Relaxed crystal structures

AgO (P21/c), relaxed in r2SCANh:
{"group": "P2_1/c", "cell": {"a": 5.875, "b": 3.504, "c": 5.508, "beta": 107.37}, "sites": [["Ag", "2a", 0, 0, 0], ["Ag", "2d", 0.5, 0, 0.5], ["O", "4e", 0.2011, 0.1767, 0.784]]}

InO (I4/mmm), relaxed in r2SCANh:
{"group": "I4/mmm", "cell": {"a": 3.901, "c": 9.48}, "sites": [["In", "4e", 0, 0, 0.1459], ["O", "4d", 0, 0.5, 0.25]]}

GaO (Imm2), relaxed in r2SCANh:
{"group": "Imm2", "cell": {"a": 3.073, "b": 8.15, "c": 4.857}, "sites": [["Ga", "4d", 0, 0.1489, 0], ["O", "4d", 0, 0.2515, 0.3494]]}

InO (I4/mmm), relaxed in HSEsol:
{"group": "I4/mmm", "cell": {"a": 3.873, "c": 9.419}, "sites": [["In", "4e", 0, 0, 0.1457], ["O", "4d", 0, 0.5, 0.25]]}

InGaO2 (R-3m), relaxed in r2SCANh:
{"group": "R-3m", "cell": {"a": 2.977, "c": 19.527}, "sites": [["In", "3a", 0, 0, 0], ["Ga", "3b", 0, 0, 0.5], ["O", "6c", 0, 0, 0.1151]]}

In2O3 (R-3c), relaxed in r2SCANh:
{"group": "R-3c", "cell": {"a": 5.486, "c": 14.525}, "sites": [["In", "12c", 0, 0, 0.1431], ["O", "18e", 0.2968, 0, 0.25]]}

InGa3O6 (Cm), relaxed in r2SCANh:
{"group": "Cm", "cell": {"a": 12.544, "b": 3.123, "c": 5.92, "beta": 103.04}, "sites": [["Ga", "2a", 0, 0, 0], ["Ga", "2a", 0.1834, 0, 0.5908], ["Ga", "2a", 0.4426, 0, 0.4908], ["In", "2a", 0.7529, 0, 0.1181], ["O", "2a", 0.2626, 0, 0.8879], ["O", "2a", 0.2747, 0, 0.3824], ["O", "2a", 0.6024, 0, 0.5394], ["O", "2a", 0.58, 0, 0.0451], ["O", "2a", 0.9301, 0, 0.2466], ["O", "2a", 0.9397, 0, 0.6868]]}
